Relaxed structures: Pnma MoO3(100) on Ama2 Sr2GeSe4(100)

6 cells of MoO3(100) on 2 of Sr2GeSe4(100), with [001] along [001]; the film is strained by −4.5% and −4.7% in the plane and +7.1% along its normal. The learned potential PET-MAD placed the film on the substrate, for up to three pairs of terminations. DFT then relaxed up to 6 Å on each side of the interface, with the rest of the substrate held and the rest of the film rigid, and the same atoms of each slab alone.

The interface (8 Ge, 36 Mo, 108 O, 32 Se and 16 Sr atoms), relaxed in r2SCAN+rVV10:
200
Lattice="4.2842 6.0814 0 -8.6325 6.0814 0 0 0 56" pbc="T T F"
Sr -8.513 6.021 6.531
Se -5.486 6.53 6.847
Se 1.458 6.851 6.769
Se -2.142 7.583 8.324
Se -2.486 4.255 8.549
Ge -4.462 7.771 8.584
Ge -2.149 1.953 8.699
Se -4.857 10.132 8.664
Se 0.225 1.731 8.776
Sr 0.637 4.69 8.833
Sr -5.51 4.27 9.058
Se -5.17 6.9 10.673
Se 1.234 7.047 10.673
Sr -2.142 6.195 11.144
Sr -4.351 12.145 11.223
Se -0.351 3.495 11.848
Se -2.526 9.577 11.848
Sr -2.434 2.212 13.796
Ge -6.107 4.638 13.796
Ge 0.352 4.638 13.796
Se -3.778 5.083 13.796
Se 2.68 5.083 13.796
Se -7.174 6.765 13.796
Se -0.715 6.765 13.796
Sr -4.608 8.293 13.796
Se -0.351 3.495 15.745
Se -2.526 9.577 15.745
Sr 0.001 0.002 16.37
Sr -2.173 6.083 16.37
Se -5.223 6.927 16.995
Se 1.236 6.927 16.995
Se 0.153 1.604 18.944
Ge -2.209 1.893 18.944
Se -2.574 4.235 18.944
Sr -5.73 4.534 18.944
Sr 0.728 4.534 18.944
Se -2.021 7.685 18.944
Ge -4.383 7.974 18.944
Se -4.748 10.316 18.944
Se -5.223 6.927 20.892
Se 1.236 6.927 20.892
Sr -8.495 6.096 21.58
Sr -2.035 6.23 21.565
Se -2.513 9.538 21.923
Se -0.276 3.564 22.011
Sr -2.402 2.108 23.872
Ge -5.95 4.468 23.874
Se -3.658 5.017 23.917
Sr -4.691 8.232 23.932
Ge 0.536 4.376 24.064
Se 2.738 5.134 24.148
Se -7.117 6.408 24.403
Se -0.856 6.951 24.403
Se -1.98 8.858 25.55
Se -0.208 3.121 25.796
Sr -2.398 5.172 26.836
O -2.774 2.728 27.678
O -4.797 5.132 27.738
O -0.266 6.192 27.745
O -8.114 6.613 27.659
O -3.244 7.366 27.741
O -5.775 9.871 27.669
O -1.983 9.372 28.969
O -1.615 4.511 29.277
Mo -8.129 6.782 29.321
Mo -2.994 7.969 29.337
Mo -5.962 9.835 29.332
Mo -2.455 2.784 29.357
Mo -5.116 4.975 29.417
Mo -0.236 5.886 29.423
O -6.842 8.174 29.534
O -0.835 1.972 29.732
O 3.572 5.389 29.737
O 1.038 4.598 29.803
O 0.966 7.259 29.828
O -6.75 5.596 30.038
O -4.172 6.365 29.962
O -4.395 8.931 30.056
O -3.99 3.678 30.152
O -1.656 6.996 30.174
O 0.524 0.85 31.895
O -2.266 2.894 31.886
O 2.591 3.734 31.892
O -0.312 5.696 31.861
O -5.386 4.628 32.023
O -2.956 8.081 32.063
O 2.2 6.293 32.245
O 0.114 3.21 32.342
O -2.926 5.363 32.281
O -5.541 7.202 32.265
O -3.698 10.45 32.346
O -0.43 8.145 32.363
Mo -1.047 1.627 32.595
Mo -3.912 3.617 32.595
Mo 1.096 4.649 32.597
Mo -6.836 5.681 32.597
Mo -1.794 6.694 32.592
Mo -4.653 8.709 32.594
O -1.002 1.69 34.261
O -3.88 3.717 34.261
O 1.14 4.731 34.261
O -6.757 5.744 34.261
O -1.738 6.758 34.261
O -4.615 8.785 34.261
O 1.518 2.199 35.027
O -1.359 4.226 35.027
O 3.66 5.239 35.027
O -4.237 6.253 35.027
O 0.783 7.266 35.027
O -2.095 9.294 35.027
Mo 1.448 2.133 36.692
Mo -1.429 4.16 36.692
Mo 3.59 5.173 36.692
Mo -4.307 6.187 36.692
Mo 0.713 7.2 36.692
Mo -2.165 9.228 36.692
O 0.406 0.739 37.004
O -2.472 2.766 37.004
O 2.548 3.78 37.004
O -5.349 4.793 37.004
O -0.33 5.807 37.004
O -3.207 7.834 37.004
O 0.125 3.336 37.332
O -2.753 5.363 37.332
O 2.267 6.376 37.332
O -5.63 7.39 37.332
O -0.611 8.403 37.332
O -3.488 10.43 37.332
O 1.549 2.288 39.258
O -1.328 4.315 39.258
O 3.691 5.328 39.258
O -4.206 6.342 39.258
O 0.814 7.355 39.258
O -2.064 9.383 39.258
O -0.884 1.851 39.588
O -3.761 3.878 39.588
O 1.258 4.892 39.588
O -6.639 5.905 39.588
O -1.619 6.919 39.588
O -4.497 8.946 39.588
Mo 0.232 3.487 39.9
Mo -2.646 5.514 39.9
Mo 2.374 6.528 39.9
Mo -5.523 7.541 39.9
Mo -0.504 8.555 39.9
Mo -3.381 10.582 39.9
O 0.175 3.428 41.571
O -2.702 5.455 41.571
O 2.317 6.468 41.571
O -5.58 7.482 41.571
O -0.56 8.496 41.571
O -3.438 10.523 41.571
O 0.547 0.898 42.288
O -2.33 2.925 42.288
O 2.689 3.939 42.288
O -5.207 4.952 42.288
O -0.188 5.966 42.288
O -3.065 7.993 42.288
Mo 0.588 0.956 43.957
Mo -2.289 2.983 43.957
Mo 2.73 3.997 43.957
Mo -5.167 5.011 43.957
Mo -0.147 6.024 43.957
Mo -3.025 8.051 43.957
O 1.586 2.379 44.29
O -1.292 4.406 44.29
O 3.728 5.42 44.29
O -4.169 6.433 44.29
O 0.85 7.447 44.29
O -2.027 9.474 44.29
O -0.973 1.798 44.603
O -3.851 3.825 44.603
O 1.169 4.838 44.603
O -6.728 5.852 44.603
O -1.709 6.866 44.603
O -4.586 8.893 44.603
O 0.511 0.842 46.632
O -2.367 2.869 46.632
O 2.653 3.882 46.632
O -5.244 4.896 46.632
O -0.225 5.909 46.632
O -3.102 7.936 46.632
O 0.091 3.295 46.952
O -2.787 5.322 46.952
O 2.233 6.336 46.952
O -5.664 7.35 46.952
O -0.645 8.363 46.952
O -3.522 10.39 46.952
Mo -1.055 1.683 47.281
Mo -3.932 3.71 47.281
Mo 1.087 4.724 47.281
Mo -6.81 5.737 47.281
Mo -1.79 6.751 47.281
Mo -4.668 8.778 47.281
O -1.022 1.74 48.945
O -3.899 3.767 48.945
O 1.121 4.781 48.945
O -6.777 5.794 48.945
O -1.757 6.808 48.945
O -4.634 8.835 48.945

The strained slab of Pnma MoO3(100) alone (36 Mo and 108 O atoms), relaxed in r2SCAN+rVV10:
144
Lattice="4.2842 6.0814 0 -8.6325 6.0814 0 0 0 34.56" pbc="T T F"
O 0.267 0.516 6.709
O -2.43 2.897 6.711
O 2.742 4.027 6.726
O -5.003 5.351 6.739
O -0.069 6.165 6.75
O -3.273 7.703 6.694
O -2.042 9.575 8.135
Mo -3.005 8.112 8.287
Mo 0.324 0.655 8.367
Mo -2.3 3.078 8.362
Mo 2.546 3.725 8.354
Mo -5.119 5.154 8.388
Mo -0.079 6.119 8.415
O -6.959 8.269 8.364
O -1.458 4.62 8.544
O 1.061 7.408 8.838
O -0.805 2.054 8.937
O 3.501 5.455 8.889
O -3.958 3.771 8.991
O 1.047 4.709 8.989
O -6.766 5.831 9.029
O -4.113 6.493 8.954
O -1.604 7.084 9.021
O -4.497 9.024 9.028
O -2.318 2.986 10.934
O 2.562 3.794 10.935
O -0.269 5.916 10.933
O 0.56 0.996 10.957
O -5.362 4.791 10.96
O -2.977 8.167 11.009
O 0.051 3.368 11.345
O -2.9 5.46 11.262
O 2.25 6.375 11.256
O -5.53 7.305 11.279
O -0.515 8.328 11.329
O -3.688 10.555 11.316
Mo -1.055 1.74 11.6
Mo -3.927 3.746 11.601
Mo 1.081 4.765 11.601
Mo -6.833 5.79 11.6
Mo -1.801 6.812 11.599
Mo -4.654 8.812 11.6
O -1.01 1.799 13.266
O -3.888 3.826 13.266
O 1.132 4.84 13.266
O -6.765 5.853 13.266
O -1.746 6.867 13.266
O -4.623 8.894 13.266
O 1.51 2.308 14.032
O -1.367 4.335 14.032
O 3.652 5.348 14.032
O -4.245 6.362 14.032
O 0.775 7.376 14.032
O -2.103 9.403 14.032
Mo 1.44 2.242 15.697
Mo -1.437 4.269 15.697
Mo 3.582 5.282 15.697
Mo -4.315 6.296 15.697
Mo 0.705 7.31 15.697
Mo -2.172 9.337 15.697
O 0.398 0.848 16.009
O -2.48 2.875 16.009
O 2.54 3.889 16.009
O -5.357 4.903 16.009
O -0.337 5.916 16.009
O -3.215 7.943 16.009
O 0.117 3.445 16.337
O -2.761 5.472 16.337
O 2.259 6.485 16.337
O -5.638 7.499 16.337
O -0.619 8.512 16.337
O -3.496 10.54 16.337
O 1.541 2.397 18.263
O -1.336 4.424 18.263
O 3.683 5.437 18.263
O -4.214 6.451 18.263
O 0.806 7.465 18.263
O -2.072 9.492 18.263
O -0.892 1.96 18.593
O -3.769 3.987 18.593
O 1.25 5.001 18.593
O -6.647 6.014 18.593
O -1.627 7.028 18.593
O -4.505 9.055 18.593
Mo 0.224 3.596 18.905
Mo -2.654 5.623 18.905
Mo 2.366 6.637 18.905
Mo -5.531 7.65 18.905
Mo -0.512 8.664 18.905
Mo -3.389 10.691 18.905
O 0.167 3.537 20.576
O -2.71 5.564 20.576
O 2.309 6.577 20.576
O -5.588 7.591 20.576
O -0.568 8.605 20.576
O -3.446 10.632 20.576
O 0.54 1.007 21.294
O -2.338 3.034 21.294
O 2.682 4.048 21.294
O -5.215 5.061 21.294
O -0.196 6.075 21.294
O -3.073 8.102 21.294
Mo 0.58 1.065 22.962
Mo -2.297 3.092 22.962
Mo 2.722 4.106 22.962
Mo -5.175 5.12 22.962
Mo -0.155 6.133 22.962
Mo -3.033 8.16 22.962
O 1.578 2.488 23.295
O -1.3 4.515 23.295
O 3.72 5.529 23.295
O -4.177 6.542 23.295
O 0.843 7.556 23.295
O -2.035 9.583 23.295
O -0.981 1.907 23.608
O -3.859 3.934 23.608
O 1.161 4.948 23.608
O -6.736 5.961 23.608
O -1.717 6.975 23.608
O -4.594 9.002 23.608
O 0.503 0.951 25.637
O -2.375 2.978 25.637
O 2.645 3.991 25.637
O -5.252 5.005 25.637
O -0.233 6.019 25.637
O -3.11 8.046 25.637
O 0.083 3.405 25.957
O -2.795 5.432 25.957
O 2.225 6.445 25.957
O -5.672 7.459 25.957
O -0.653 8.472 25.957
O -3.53 10.499 25.957
Mo -1.063 1.792 26.286
Mo -3.94 3.82 26.286
Mo 1.079 4.833 26.286
Mo -6.818 5.847 26.286
Mo -1.798 6.86 26.286
Mo -4.676 8.887 26.286
O -1.029 1.849 27.95
O -3.907 3.876 27.95
O 1.113 4.89 27.95
O -6.784 5.904 27.95
O -1.765 6.917 27.95
O -4.642 8.944 27.95
